Relaxed structures from a DFT study of the reaction CH4* → CH3* + H* on Al-terminated θ-CuAl2(001) precovered with 8.2 CH3 per nm²

They can include metastable forms and reference structures, such as a clean host or a free molecule. Learned potentials proposed many of the starting structures, and made any amorphous part.

A slab (Al64C12Cu24H36), relaxed in rev-vdW-DF2 with the first 48 atoms held:
136
Lattice="12.0884 0 0 0 12.0884 0 0 0 25" pbc="T T F"
Al 3.979 0.957 6
Al 10.023 0.957 6
Al 0.957 2.065 6
Al 7.001 2.065 6
Al 5.088 3.979 6
Al 11.132 3.979 6
Al 2.065 5.088 6
Al 8.11 5.088 6
Al 3.979 7.001 6
Al 10.023 7.001 6
Al 0.957 8.11 6
Al 7.001 8.11 6
Al 5.088 10.023 6
Al 11.132 10.023 6
Al 2.065 11.132 6
Al 8.11 11.132 6
Cu 0 0 7.218
Cu 6.044 0 7.218
Cu 3.022 3.022 7.218
Cu 9.066 3.022 7.218
Cu 0 6.044 7.218
Cu 6.044 6.044 7.218
Cu 3.022 9.066 7.218
Cu 9.066 9.066 7.218
Al 2.065 0.957 8.435
Al 8.11 0.957 8.435
Al 5.088 2.065 8.435
Al 11.132 2.065 8.435
Al 0.957 3.979 8.435
Al 7.001 3.979 8.435
Al 3.979 5.088 8.435
Al 10.023 5.088 8.435
Al 2.065 7.001 8.435
Al 8.11 7.001 8.435
Al 5.088 8.11 8.435
Al 11.132 8.11 8.435
Al 0.957 10.023 8.435
Al 7.001 10.023 8.435
Al 3.979 11.132 8.435
Al 10.023 11.132 8.435
Cu 0 0 9.653
Cu 6.044 0 9.653
Cu 3.022 3.022 9.653
Cu 9.066 3.022 9.653
Cu 0 6.044 9.653
Cu 6.044 6.044 9.653
Cu 3.022 9.066 9.653
Cu 9.066 9.066 9.653
Al 9.949 0.882 10.824
Al 7.006 2.026 10.813
Al 0.968 2.095 10.767
Al 5.075 3.95 10.767
Al 11.125 4.02 10.813
Al 8.183 5.162 10.825
Al 3.904 6.926 10.824
Al 0.961 8.071 10.814
Al 7.012 8.14 10.768
Al 11.119 9.994 10.767
Al 5.081 10.065 10.813
Al 2.14 11.207 10.824
Al 4.011 0.984 11.019
Al 2.031 5.062 11.018
Al 10.054 7.028 11.019
Al 8.076 11.107 11.018
Cu 0.001 0.003 12.023
Cu 6.045 6.047 12.023
Cu 9.063 3.022 12.077
Cu 3.019 9.066 12.077
Cu 6.044 0.004 12.248
Cu 3.018 3.023 12.186
Cu 0 6.048 12.248
Cu 9.062 9.068 12.186
Al 11.281 2.177 12.872
Al 6.844 3.874 12.873
Al 5.237 8.222 12.872
Al 0.801 9.919 12.873
Al 1.778 1.168 13.332
Al 4.248 4.893 13.316
Al 7.823 7.212 13.332
Al 10.293 10.936 13.317
Al 7.772 1.368 13.478
Al 10.347 4.69 13.467
Al 1.728 7.413 13.479
Al 4.303 10.735 13.466
Al 4.929 1.979 13.557
Al 1.106 4.075 13.556
Al 10.974 8.023 13.555
Al 7.15 10.119 13.556
C 4.404 5.388 15.24
C 10.451 11.428 15.242
H 10.845 0.363 15.326
C 1.616 0.681 15.258
H 7.262 5.702 15.341
H 4.801 6.41 15.322
C 7.661 6.723 15.257
H 1.22 11.748 15.343
C 8.04 1.61 15.44
C 10.072 4.451 15.428
C 1.998 7.659 15.44
C 4.029 10.499 15.427
C 4.741 1.975 15.547
C 1.283 4.092 15.548
C 10.787 8.016 15.546
C 7.328 10.134 15.547
H 0.867 1.358 15.697
H 7.801 2.66 15.663
H 10.314 3.402 15.653
H 9.037 4.625 15.739
H 5.152 4.712 15.681
H 6.913 7.401 15.697
H 1.752 8.708 15.663
H 4.27 9.45 15.654
H 2.994 10.675 15.74
H 11.202 10.753 15.681
H 9.073 1.432 15.757
H 3.487 5.313 15.831
H 8.577 6.798 15.85
H 3.033 7.489 15.754
H 9.535 11.348 15.835
H 2.531 0.759 15.851
H 3.803 2.447 15.866
H 2.22 3.624 15.877
H 9.848 8.486 15.866
H 8.263 9.661 15.874
H 4.794 0.977 15.999
H 7.374 0.98 16.043
H 5.567 2.569 15.964
H 0.455 3.501 15.964
H 1.227 5.094 15.991
H 10.732 5.085 16.033
H 1.339 7.025 16.047
H 10.841 7.017 15.995
H 11.612 8.61 15.964
H 6.498 9.546 15.964
H 4.69 11.133 16.03
H 7.276 11.135 15.991
